Relaxed structures from a DFT study of these cases:
- tetrakis(dimethylamido)molybdenum adsorbed on a full inhibitor layer of butanethiol (bound by BuSH → C4H9* + S* + ½ H2; 2.7 per nm²) on bare W(110)
- the reaction [S]* + Mo(NMe2)4 → NMe2* + [S]Mo(NMe2)3* (Mo(NMe2)4 = tetrakis(dimethylamido)molybdenum) at a full inhibitor layer of butanethiol (bound by BuSH → C4H9* + S* + ½ H2; 2.7 per nm²) on bare W(110)
- the reaction Mo(NMe2)4 → C8H23MoN4* + H* (by C-H scission; Mo(NMe2)4 = tetrakis(dimethylamido)molybdenum) at a full inhibitor layer of butanethiol (bound by BuSH → C4H9* + S* + ½ H2; 2.7 per nm²) on bare W(110)
- the reaction Mo(NMe2)4 → Mo(NMe2)3* + NMe2* (Mo(NMe2)4 = tetrakis(dimethylamido)molybdenum) at a full inhibitor layer of butanethiol (bound by BuSH → C4H9* + S* + ½ H2; 2.7 per nm²) on bare W(110)
- tetrakis(dimethylamido)molybdenum adsorbed on a full inhibitor layer of butanethiol (bound by BuSH → C4H9* + S* + ½ H2; 2.7 per nm²), less one molecule per cell, on bare W(110)
- the reaction Mo(NMe2)4 → C8H23MoN4* + H* (by C-H scission; Mo(NMe2)4 = tetrakis(dimethylamido)molybdenum) at a full inhibitor layer of butanethiol (bound by BuSH → C4H9* + S* + ½ H2; 2.7 per nm²), less one molecule per cell, on bare W(110)
- the reaction [S]* + Mo(NMe2)4 → NMe2* + [S]Mo(NMe2)3* (Mo(NMe2)4 = tetrakis(dimethylamido)molybdenum) at a full inhibitor layer of butanethiol (bound by BuSH → C4H9* + S* + ½ H2; 2.7 per nm²), less one molecule per cell, on bare W(110)
- the reaction Mo(NMe2)4 → Mo(NMe2)3* + NMe2* (Mo(NMe2)4 = tetrakis(dimethylamido)molybdenum) at a full inhibitor layer of butanethiol (bound by BuSH → C4H9* + S* + ½ H2; 2.7 per nm²), less one molecule per cell, on bare W(110)

They can include metastable forms and reference structures, such as a clean host or a free molecule. Learned potentials proposed many of the starting structures, and made any amorphous part.

A slab (C24H60MoN4S4W84), relaxed in r2SCAN+rVV10 with the first 42 atoms held:
177
Lattice="12.9382 0 0 -5.9863 11.47 0 0 0 30" pbc="T T F"
W 3.862 0.273 6
W 11.586 0.819 6
W 6.373 1.365 6
W 1.159 1.912 6
W 8.883 2.458 6
W 3.669 3.004 6
W -1.545 3.55 6
W 6.179 4.096 6
W 0.965 4.643 6
W 8.69 5.189 6
W 3.476 5.735 6
W -1.738 6.281 6
W 5.986 6.827 6
W 0.772 7.374 6
W 8.497 7.92 6
W 3.283 8.466 6
W -1.931 9.012 6
W 5.793 9.558 6
W 0.579 10.104 6
W -4.635 10.651 6
W 3.09 11.197 6
W 0 0 8.235
W 7.724 0.546 8.235
W 2.51 1.092 8.235
W 10.235 1.639 8.235
W 5.021 2.185 8.235
W -0.193 2.731 8.235
W 7.531 3.277 8.235
W 2.317 3.823 8.235
W 10.042 4.37 8.235
W 4.828 4.916 8.235
W -0.386 5.462 8.235
W 7.338 6.008 8.235
W 2.124 6.554 8.235
W -3.09 7.101 8.235
W 4.635 7.647 8.235
W -0.579 8.193 8.235
W 7.145 8.739 8.235
W 1.931 9.285 8.235
W -3.283 9.832 8.235
W 4.441 10.378 8.235
W -0.772 10.924 8.235
W -1.551 3.554 10.437
W 0.982 4.637 10.449
W 8.476 7.914 10.446
W 3.28 8.474 10.447
W 3.871 0.273 10.465
W 11.585 0.827 10.487
W 6.36 1.347 10.456
W 1.153 1.908 10.49
W 8.894 2.465 10.485
W 3.664 2.987 10.477
W 6.193 4.112 10.483
W 8.706 5.192 10.49
W 3.486 5.748 10.483
W -1.727 6.278 10.473
W 5.988 6.835 10.476
W 0.771 7.359 10.471
W -1.917 9.008 10.492
W 5.795 9.56 10.483
W 0.557 10.089 10.489
W -4.637 10.669 10.487
W 3.092 11.197 10.464
W 7.741 0.503 12.63
W 5.046 2.187 12.636
W -0.231 2.725 12.615
W 7.488 3.191 12.622
W 2.325 3.892 12.639
W 4.781 4.837 12.643
W -0.371 5.496 12.615
W -3.133 7.166 12.622
W 1.944 9.218 12.573
W -3.305 9.83 12.575
W 4.435 10.424 12.627
W 2.569 1.044 12.726
W 10.25 1.65 12.692
W 10.054 4.375 12.699
W 7.348 6.079 12.734
W 2.092 6.55 12.665
W 4.607 7.674 12.703
W 7.142 8.806 12.676
W -0.653 8.226 12.8
W -0.746 10.894 12.773
W -5.958 11.43 12.753
C 9.407 0.332 14.362
S 1.369 2.475 14.375
S 8.344 4.505 14.39
S 5.61 6.225 14.422
C 2.838 7.823 14.382
C 4.348 1.174 14.5
S -1.75 6.285 14.456
H 3.93 8.163 14.506
H 8.291 0.287 14.609
H 2.373 8.836 14.584
N -0.897 9.561 14.555
H 3.29 0.807 14.68
H 6.917 9.098 14.746
H -3.043 9.297 14.668
C 6.594 10.184 14.65
H 3.74 10.772 14.671
H 4.928 0.277 14.799
H 10.397 2.283 14.766
H 5.537 10.096 14.945
H 1.079 9.963 15.176
C 10.036 1.354 15.305
C -2.154 9.517 15.294
H 4.035 3.114 15.413
H 3.056 6.006 15.517
H 0.339 0.531 15.635
C 4.613 2.206 15.616
H 5.669 2.506 15.595
H -0.693 3.976 15.642
C 0.129 9.662 15.606
H 10.948 0.93 15.731
C 2.628 7.004 15.667
H 1.556 6.857 15.838
H -4.566 10.651 15.802
C -5.627 10.918 15.798
H 8.162 2.182 15.916
H -2.321 10.439 15.864
H -2.132 8.682 16.015
H 0.235 8.704 16.126
H -0.152 10.426 16.346
C 9.081 1.83 16.395
H 7.158 7.4 16.402
H 4.264 8.078 16.554
C -0.737 3.735 16.703
H -4.296 8.309 16.711
H -0.984 2.67 16.81
Mo -2.356 6.262 16.766
H 9.522 2.701 16.887
H 7.041 5.046 16.855
C 3.3 7.667 16.878
H 2.353 11.328 16.937
H 3.215 1.323 16.991
C 4.253 1.68 17.006
H 0.267 3.872 17.134
C 7.997 7.514 17.099
H 4.88 0.81 17.243
N 8.723 6.265 17.229
H 2.701 8.524 17.21
C 6.692 10.642 17.167
H 5.671 11.038 17.183
H 6.587 9.565 17.32
C 8.764 0.745 17.416
N -1.722 4.561 17.381
C 7.837 5.175 17.598
H 8.391 4.243 17.677
H 4.258 5.926 17.71
H 0.413 6.248 17.766
H 3.752 3.59 17.884
H 9.661 0.43 17.957
C 3.554 6.701 18.026
N -1.349 7.358 18.013
C 4.417 2.746 18.08
H 5.441 3.131 18.095
H 7.607 7.836 18.074
H 0.673 7.958 18.129
H 0.648 0.874 18.156
H 8.038 1.101 18.151
C 0.035 7.091 18.345
H -4.421 10.851 18.32
C -5.435 11.263 18.296
H 2.639 6.2 18.351
H -1.376 9.408 18.498
H 7.368 5.397 18.567
H -2.952 8.598 18.559
H 10.712 3.098 18.818
C -1.897 4.145 18.765
C -1.889 8.471 18.763
H 3.981 7.21 18.893
H 4.187 2.359 19.076
H -0.949 4.215 19.317
H 10.3 4.771 19.262
H 7.046 11.089 19.273
H 0.142 6.86 19.413
H -1.759 8.315 19.842

A slab (C16H36S4W84), relaxed in r2SCAN+rVV10 with the first 42 atoms held:
140
Lattice="12.9382 0 0 -5.9863 11.47 0 0 0 25" pbc="T T F"
W 3.862 0.273 6
W 11.586 0.819 6
W 6.373 1.365 6
W 1.159 1.912 6
W 8.883 2.458 6
W 3.669 3.004 6
W -1.545 3.55 6
W 6.179 4.096 6
W 0.965 4.643 6
W 8.69 5.189 6
W 3.476 5.735 6
W -1.738 6.281 6
W 5.986 6.827 6
W 0.772 7.374 6
W 8.497 7.92 6
W 3.283 8.466 6
W -1.931 9.012 6
W 5.793 9.558 6
W 0.579 10.104 6
W -4.635 10.651 6
W 3.09 11.197 6
W 0 0 8.235
W 7.724 0.546 8.235
W 2.51 1.092 8.235
W 10.235 1.639 8.235
W 5.021 2.185 8.235
W -0.193 2.731 8.235
W 7.531 3.277 8.235
W 2.317 3.823 8.235
W 10.042 4.37 8.235
W 4.828 4.916 8.235
W -0.386 5.462 8.235
W 7.338 6.008 8.235
W 2.124 6.554 8.235
W -3.09 7.101 8.235
W 4.635 7.647 8.235
W -0.579 8.193 8.235
W 7.145 8.739 8.235
W 1.931 9.285 8.235
W -3.283 9.832 8.235
W 4.441 10.378 8.235
W -0.772 10.924 8.235
W -1.537 3.541 10.414
W 3.872 0.267 10.473
W 11.586 0.821 10.469
W 6.371 1.362 10.474
W 1.162 1.906 10.473
W 8.886 2.453 10.483
W 3.67 2.984 10.491
W 6.187 4.106 10.493
W 0.977 4.637 10.459
W 8.704 5.193 10.471
W 3.473 5.755 10.494
W -1.742 6.283 10.495
W 5.972 6.831 10.459
W 0.77 7.37 10.483
W 8.484 7.915 10.48
W 3.268 8.474 10.46
W -1.945 9.004 10.494
W 5.786 9.553 10.466
W 0.574 10.113 10.451
W -4.627 10.658 10.494
W 3.086 11.204 10.472
W -0.195 2.739 12.615
W 7.549 3.234 12.643
W 2.341 3.872 12.642
W 10.058 4.309 12.611
W 4.776 4.873 12.641
W -0.419 5.456 12.64
W 7.137 8.753 12.631
W 1.904 9.244 12.609
W 4.458 10.409 12.621
W -0.778 10.927 12.626
W 7.794 0.523 12.658
W 2.572 1.086 12.694
W 10.289 1.621 12.693
W 5.077 2.204 12.724
W 7.319 6.062 12.698
W 2.099 6.557 12.704
W -3.126 7.103 12.711
W 4.627 7.704 12.727
W -0.594 8.263 12.662
W -3.339 9.791 12.732
W -5.948 11.446 12.666
C 9.567 0.304 14.386
C 4.352 0.898 14.396
S 1.385 2.479 14.409
S 8.512 4.691 14.388
S 5.618 6.23 14.44
S -1.411 6.814 14.41
C 2.813 7.921 14.391
C -5.103 9.96 14.43
H 5.464 2.842 14.613
H 1.644 6.021 14.65
H 3.979 10.742 14.648
H 8.478 0.244 14.695
H 3.281 0.719 14.671
H 10.612 2.26 14.656
H 3.858 8.154 14.722
H 2.267 8.884 14.653
H -2.842 9.839 14.716
H -5.685 10.893 14.709
H -1.128 11.406 14.71
H 7.164 9.143 14.803
C 4.85 2.064 15.227
C 2.272 6.786 15.245
C 10.285 1.336 15.251
C -3.834 9.936 15.285
H 11.235 0.921 15.596
H 3.995 2.652 15.569
H 3.107 6.184 15.611
H -3.888 7.848 15.785
H -3.723 10.9 15.791
H 6.646 1.187 15.986
H 8.532 2.289 16.019
H 0.566 7.849 15.985
C -3.8 8.805 16.309
C 5.771 1.711 16.385
C 9.463 1.875 16.414
C 1.369 7.226 16.389
H 6.696 3.668 16.524
H 0.211 5.401 16.489
H -1.645 8.793 16.513
H 10 2.711 16.872
H 8.255 8.9 16.95
H 5.246 1.001 17.034
H 2.626 11.436 17.023
H 1.964 7.862 17.056
C -2.532 8.846 17.149
C 6.175 2.952 17.166
C 0.794 6.043 17.153
C 9.186 0.793 17.45
H 5.293 3.456 17.571
H 1.59 5.436 17.592
H -2.477 9.768 17.733
H 10.118 0.381 17.843
H -2.492 8.004 17.842
H 6.833 2.707 18
H 0.138 6.376 17.958
H 8.616 1.188 18.293

A slab (C24H60MoN4S4W84), relaxed in r2SCAN+rVV10 with the first 42 atoms held:
177
Lattice="12.9382 0 0 -5.9863 11.47 0 0 0 30" pbc="T T F"
W 3.862 0.273 6
W 11.586 0.819 6
W 6.373 1.365 6
W 1.159 1.912 6
W 8.883 2.458 6
W 3.669 3.004 6
W -1.545 3.55 6
W 6.179 4.096 6
W 0.965 4.643 6
W 8.69 5.189 6
W 3.476 5.735 6
W -1.738 6.281 6
W 5.986 6.827 6
W 0.772 7.374 6
W 8.497 7.92 6
W 3.283 8.466 6
W -1.931 9.012 6
W 5.793 9.558 6
W 0.579 10.104 6
W -4.635 10.651 6
W 3.09 11.197 6
W 0 0 8.235
W 7.724 0.546 8.235
W 2.51 1.092 8.235
W 10.235 1.639 8.235
W 5.021 2.185 8.235
W -0.193 2.731 8.235
W 7.531 3.277 8.235
W 2.317 3.823 8.235
W 10.042 4.37 8.235
W 4.828 4.916 8.235
W -0.386 5.462 8.235
W 7.338 6.008 8.235
W 2.124 6.554 8.235
W -3.09 7.101 8.235
W 4.635 7.647 8.235
W -0.579 8.193 8.235
W 7.145 8.739 8.235
W 1.931 9.285 8.235
W -3.283 9.832 8.235
W 4.441 10.378 8.235
W -0.772 10.924 8.235
W 3.876 0.259 10.445
W -1.54 3.55 10.415
W 11.593 0.823 10.476
W 6.371 1.363 10.46
W 1.173 1.918 10.483
W 8.883 2.452 10.472
W 3.677 3.02 10.498
W 6.182 4.111 10.499
W 0.972 4.636 10.466
W 8.694 5.186 10.469
W 3.471 5.719 10.512
W -1.747 6.281 10.477
W 5.967 6.818 10.467
W 0.773 7.368 10.495
W 8.478 7.922 10.469
W 3.267 8.475 10.453
W -1.942 9.011 10.481
W 5.796 9.573 10.465
W 0.587 10.104 10.451
W -4.636 10.662 10.494
W 3.093 11.194 10.473
W 7.793 0.491 12.62
W 2.567 1.11 12.59
W -0.248 2.78 12.6
W 7.512 3.213 12.645
W 10.03 4.322 12.618
W 4.67 7.679 12.606
W -0.612 8.262 12.646
W 7.168 8.741 12.602
W 4.463 10.359 12.636
W -0.775 10.925 12.625
W 0.038 0.024 12.74
W 10.257 1.622 12.681
W 5.08 2.136 12.667
W -0.442 5.432 12.665
W 7.362 6.027 12.727
W 2.084 6.606 12.686
W -3.108 7.114 12.663
W 1.927 9.195 12.689
W -3.324 9.835 12.728
W 2.373 3.868 12.8
W 4.783 4.863 12.784
H 1.24 5.255 13.738
C 9.449 0.342 14.374
S 1.073 1.821 14.362
S 8.455 4.574 14.408
S -1.488 6.818 14.406
C -5.057 9.941 14.392
S 5.676 6.472 14.473
H 8.352 0.182 14.635
C 4.851 0.892 14.577
H 10.574 2.271 14.601
H -0.975 11.218 14.576
H 4.787 3.95 14.704
C 2.084 8.054 14.674
H 2.652 9.028 14.712
H -2.793 9.94 14.688
H 3.946 10.844 14.701
H 7.215 10.806 14.697
C 3.672 4.147 14.788
H 7.282 9.072 14.762
H 3.824 0.913 14.976
H 2.896 7.358 14.954
H 3.31 3.143 15.056
C 9.998 1.486 15.218
C -3.793 10.034 15.244
H 6.728 1.748 15.303
H 9.164 2.084 15.597
H 0.269 8.777 15.598
C 5.79 1.351 15.711
H 1.313 5.04 15.682
H 4.785 8.675 15.738
H -3.725 11.033 15.687
H -3.864 7.987 15.797
C 1.072 8.068 15.814
H 11.78 0.523 15.911
N 3.416 5.064 15.863
H 0.593 7.091 15.903
H 0.554 10.867 16.116
H 5.307 2.185 16.229
C 10.959 1.112 16.334
H -0.92 3 16.336
C -3.768 8.949 16.306
C 2.093 4.838 16.424
H -1.629 8.873 16.568
C 6.094 0.217 16.691
H 1.958 3.792 16.74
H 6.045 9.418 16.746
H 8.775 5.786 16.781
C 5.083 8.883 16.765
Mo 4.987 5.819 16.949
H -4.662 9.082 16.925
H 10.432 0.461 17.041
C 11.5 2.346 17.042
H 7.842 3.47 17.033
C 1.73 8.42 17.146
H 2.152 9.431 17.078
H -0.837 11.297 17.085
H 7.716 7.136 17.224
C -2.53 8.957 17.178
H 4.349 9.569 17.211
H 1.922 5.49 17.278
H 2.585 7.752 17.305
N 6.812 5.271 17.377
H 7.953 1.022 17.475
H 10.688 2.923 17.494
C 7.98 6.114 17.465
N 5.192 7.667 17.545
H 6.222 3.292 17.711
C 7.116 3.91 17.73
C 7.02 0.585 17.843
H -0.734 2.077 17.831
H -2.463 9.876 17.766
H 4.097 3.192 17.868
H -2.534 8.114 17.872
H -0.028 9.067 18.242
C 0.78 8.34 18.333
H 0.322 7.349 18.4
H 1.29 11.173 18.434
H 6.56 1.308 18.519
H 8.385 6.082 18.488
N 4.051 5.178 18.558
H 7.543 3.858 18.744
C 3.846 3.758 18.769
C 5.6 8 18.903
H 6.552 8.549 18.877
H 2.8 3.535 19.02
H 1.298 8.534 19.276
H 3.387 7.004 19.365
H 4.87 8.655 19.401
H 5.739 7.1 19.498
H 4.47 3.381 19.591
H 2.276 5.65 19.59
C 3.337 5.938 19.565
H 3.742 5.751 20.571

A slab (C24H60MoN4S4W84), relaxed in r2SCAN+rVV10 with the first 42 atoms held:
177
Lattice="12.9382 0 0 -5.9863 11.47 0 0 0 30" pbc="T T F"
W 3.862 0.273 6
W 11.586 0.819 6
W 6.373 1.365 6
W 1.159 1.912 6
W 8.883 2.458 6
W 3.669 3.004 6
W -1.545 3.55 6
W 6.179 4.096 6
W 0.965 4.643 6
W 8.69 5.189 6
W 3.476 5.735 6
W -1.738 6.281 6
W 5.986 6.827 6
W 0.772 7.374 6
W 8.497 7.92 6
W 3.283 8.466 6
W -1.931 9.012 6
W 5.793 9.558 6
W 0.579 10.104 6
W -4.635 10.651 6
W 3.09 11.197 6
W 0 0 8.235
W 7.724 0.546 8.235
W 2.51 1.092 8.235
W 10.235 1.639 8.235
W 5.021 2.185 8.235
W -0.193 2.731 8.235
W 7.531 3.277 8.235
W 2.317 3.823 8.235
W 10.042 4.37 8.235
W 4.828 4.916 8.235
W -0.386 5.462 8.235
W 7.338 6.008 8.235
W 2.124 6.554 8.235
W -3.09 7.101 8.235
W 4.635 7.647 8.235
W -0.579 8.193 8.235
W 7.145 8.739 8.235
W 1.931 9.285 8.235
W -3.283 9.832 8.235
W 4.441 10.378 8.235
W -0.772 10.924 8.235
W 3.876 0.256 10.449
W -1.548 3.557 10.43
W 0.982 4.634 10.441
W 11.589 0.827 10.484
W 6.369 1.358 10.456
W 1.169 1.918 10.478
W 8.892 2.464 10.483
W 3.677 3.019 10.488
W 6.185 4.111 10.498
W 8.7 5.187 10.49
W 3.477 5.719 10.507
W -1.747 6.275 10.464
W 5.971 6.82 10.475
W 0.772 7.372 10.492
W 8.472 7.933 10.464
W 3.267 8.476 10.451
W -1.928 9.009 10.484
W 5.795 9.575 10.468
W 0.582 10.098 10.459
W -4.642 10.664 10.489
W 3.093 11.197 10.473
W 7.79 0.491 12.625
W 2.556 1.122 12.572
W -0.232 2.766 12.593
W 7.504 3.194 12.632
W -0.375 5.421 12.615
W -3.129 7.177 12.625
W 4.667 7.689 12.606
W 7.173 8.75 12.62
W 4.457 10.365 12.64
W -0.775 10.915 12.629
W 0.029 0.017 12.746
W 10.258 1.645 12.691
W 5.079 2.132 12.666
W 10.046 4.39 12.713
W 2.076 6.603 12.682
W -0.634 8.218 12.662
W 1.914 9.199 12.672
W -3.327 9.832 12.745
W 2.379 3.867 12.802
W 4.79 4.856 12.769
W 7.372 6.027 12.752
H 1.263 5.246 13.74
C 9.455 0.337 14.375
S 1.073 1.804 14.363
S 8.338 4.476 14.432
S -1.755 6.313 14.368
S 5.648 6.49 14.464
C -4.992 9.915 14.46
H -2.712 10.233 14.524
H 8.362 0.166 14.64
C 4.884 0.923 14.588
H 10.558 2.28 14.614
C 1.965 8.019 14.649
H -0.944 11.247 14.58
H 4.767 3.98 14.687
H 2.467 9.027 14.739
H 3.958 10.837 14.691
H 7.255 10.763 14.738
C 3.641 4.117 14.766
H 7.429 9.026 14.884
H 3.859 0.956 14.989
H 2.784 7.364 14.995
H 3.345 3.099 15.066
C 9.999 1.476 15.226
C -3.669 10.143 15.184
H 6.838 1.504 15.348
H 0.009 8.617 15.386
H 9.162 2.06 15.622
H 1.248 4.914 15.644
H -3.68 11.153 15.606
C 5.825 1.338 15.731
H 0.431 6.953 15.727
C 0.844 7.962 15.681
H 4.556 8.66 15.698
N 3.35 5.044 15.827
H 11.799 0.524 15.889
H -3.558 8.132 15.934
H 5.5 2.308 16.128
C 10.979 1.104 16.326
H -0.915 3.001 16.321
C -3.28 9.136 16.259
C 2.036 4.788 16.395
H -2.189 9.128 16.35
H 0.104 10.792 16.37
H 8.642 5.967 16.575
H 7.476 7.291 16.713
C 4.796 8.899 16.732
H 5.736 9.476 16.739
C 5.855 0.285 16.84
H 1.949 3.755 16.765
Mo 4.867 5.847 16.933
H 10.469 0.446 17.04
C 11.522 2.339 17.032
C 1.327 8.358 17.075
H 1.696 9.39 17.052
H 4.013 9.562 17.129
H 7.914 3.687 17.184
H 1.829 5.475 17.214
C 7.824 6.373 17.183
H 4.848 0.175 17.266
N 6.736 5.429 17.313
H 2.196 7.739 17.33
H 7.864 0.719 17.53
H 10.713 2.906 17.502
N 4.924 7.703 17.537
H 7.944 9.528 17.534
C -3.904 9.496 17.601
H -0.696 2.071 17.807
H 4.206 3.155 17.828
C 7.181 4.167 17.848
C 6.865 0.557 17.947
H -3.566 10.483 17.93
H 6.345 3.482 17.97
H -0.585 8.895 17.953
C 0.25 8.215 18.141
H 8.228 6.619 18.176
H -0.153 7.198 18.152
H -3.636 8.774 18.373
H 6.603 1.443 18.528
N 3.993 5.126 18.537
H 0.939 11.185 18.64
C 3.883 3.691 18.726
H 7.654 4.308 18.832
H 2.849 3.39 18.941
C 5.314 8.061 18.893
H 6.245 8.644 18.871
H 0.638 8.433 19.139
H 3.175 6.892 19.335
H 4.555 8.689 19.383
H 2.158 5.458 19.519
C 3.195 5.823 19.528
H 5.482 7.171 19.496
H 4.506 3.35 19.565
H 3.584 5.656 20.543

A slab (C24H60MoN4S4W84, net moment 1.3 μB), relaxed in r2SCAN+rVV10 with the first 42 atoms held:
177
Lattice="12.9382 0 0 -5.9863 11.47 0 0 0 30" pbc="T T F"
W 3.862 0.273 6
W 11.586 0.819 6
W 6.373 1.365 6
W 1.159 1.912 6
W 8.883 2.458 6
W 3.669 3.004 6
W -1.545 3.55 6
W 6.179 4.096 6
W 0.965 4.643 6
W 8.69 5.189 6
W 3.476 5.735 6
W -1.738 6.281 6
W 5.986 6.827 6
W 0.772 7.374 6
W 8.497 7.92 6
W 3.283 8.466 6
W -1.931 9.012 6
W 5.793 9.558 6
W 0.579 10.104 6
W -4.635 10.651 6
W 3.09 11.197 6
W 0 0 8.235
W 7.724 0.546 8.235
W 2.51 1.092 8.235
W 10.235 1.639 8.235
W 5.021 2.185 8.235
W -0.193 2.731 8.235
W 7.531 3.277 8.235
W 2.317 3.823 8.235
W 10.042 4.37 8.235
W 4.828 4.916 8.235
W -0.386 5.462 8.235
W 7.338 6.008 8.235
W 2.124 6.554 8.235
W -3.09 7.101 8.235
W 4.635 7.647 8.235
W -0.579 8.193 8.235
W 7.145 8.739 8.235
W 1.931 9.285 8.235
W -3.283 9.832 8.235
W 4.441 10.378 8.235
W -0.772 10.924 8.235
W 3.878 0.26 10.447
W -1.54 3.551 10.416
W 11.594 0.822 10.476
W 6.369 1.361 10.46
W 1.172 1.919 10.482
W 8.883 2.451 10.47
W 3.675 3.022 10.496
W 6.18 4.109 10.498
W 0.972 4.637 10.465
W 8.693 5.186 10.47
W 3.471 5.719 10.514
W -1.746 6.281 10.477
W 5.968 6.818 10.467
W 0.773 7.368 10.495
W 8.479 7.923 10.469
W 3.267 8.475 10.452
W -1.941 9.013 10.483
W 5.796 9.574 10.464
W 0.586 10.105 10.454
W -4.635 10.662 10.492
W 3.094 11.193 10.473
W 7.795 0.489 12.62
W 2.562 1.111 12.584
W -0.247 2.78 12.599
W 7.51 3.206 12.64
W 10.032 4.32 12.616
W 4.671 7.682 12.603
W -0.613 8.264 12.648
W 7.175 8.743 12.599
W 4.464 10.358 12.635
W -0.776 10.93 12.635
W 0.037 0.024 12.739
W 10.259 1.621 12.68
W 5.081 2.135 12.673
W -0.443 5.433 12.665
W 7.367 6.027 12.727
W 2.08 6.604 12.686
W -3.107 7.114 12.66
W 1.926 9.194 12.689
W -3.32 9.842 12.729
W 2.374 3.866 12.809
W 4.78 4.865 12.78
H 1.241 5.256 13.744
C 9.455 0.345 14.377
S 1.08 1.825 14.363
S 8.45 4.551 14.399
S -1.49 6.817 14.407
C -5.057 9.933 14.398
S 5.653 6.479 14.471
H 8.359 0.186 14.639
C 4.898 0.918 14.606
H 10.578 2.277 14.595
H -0.949 11.242 14.597
H 4.799 3.93 14.71
C 2.075 8.038 14.677
H 2.627 9.022 14.715
H -2.797 9.97 14.7
H 3.951 10.846 14.701
H 7.21 10.796 14.698
C 3.685 4.11 14.79
H 7.284 9.061 14.762
H 3.878 0.955 15.02
H 2.899 7.355 14.953
H 3.344 3.099 15.053
C 10.007 1.49 15.216
H 6.811 1.725 15.299
C -3.798 10.032 15.258
H 9.177 2.089 15.603
H 0.262 8.751 15.607
C 5.869 1.357 15.725
H 1.327 5.025 15.674
H -3.749 11.027 15.712
H -3.748 7.976 15.781
C 1.065 8.039 15.819
H 4.673 8.725 15.764
H 11.802 0.535 15.887
N 3.424 4.995 15.905
H 0.584 7.063 15.901
H 0.57 10.847 16.114
C 10.982 1.118 16.321
H 5.427 2.211 16.253
H -0.913 3.016 16.317
C -3.738 8.934 16.307
C 2.083 4.785 16.429
H 7.711 6.766 16.41
H -1.607 8.984 16.603
C 6.159 0.215 16.701
H 1.922 3.732 16.707
H 5.989 9.482 16.679
C 5.037 8.937 16.77
H 8.755 5.433 16.898
H -4.655 8.986 16.906
H 10.468 0.462 17.034
C 11.527 2.351 17.028
Mo 4.923 5.863 16.954
H 2.165 9.384 17.083
H -0.774 11.33 17.124
C 7.874 6.02 17.179
C 1.721 8.384 17.153
C -2.519 9.016 17.201
N 6.705 5.173 17.31
H 1.905 5.414 17.299
H 2.56 7.698 17.322
H 4.326 9.613 17.265
H 8.07 0.948 17.424
H 10.72 2.917 17.503
H 7.766 3.384 17.528
N 5.223 7.726 17.535
C 7.133 0.547 17.822
H -0.687 2.081 17.799
H -2.513 9.939 17.787
H -2.482 8.174 17.896
H 4.005 3.306 18.016
C 7.001 3.972 18.051
H 8.089 6.526 18.132
H 6.119 3.347 18.161
H -0.022 9.083 18.24
C 0.764 8.332 18.335
H 0.275 7.355 18.4
H 1.389 11.127 18.407
H 6.723 1.286 18.512
N 4.006 5.32 18.626
H 6.702 8.578 18.753
C 3.73 3.919 18.877
C 5.749 8.041 18.851
H 2.662 3.754 19.075
H 7.382 4.212 19.056
H 1.282 8.511 19.28
H 5.921 7.135 19.432
H 3.48 7.199 19.405
H 5.07 8.698 19.415
C 3.362 6.144 19.627
H 2.285 5.927 19.671
H 4.287 3.556 19.752
H 3.771 5.943 20.628
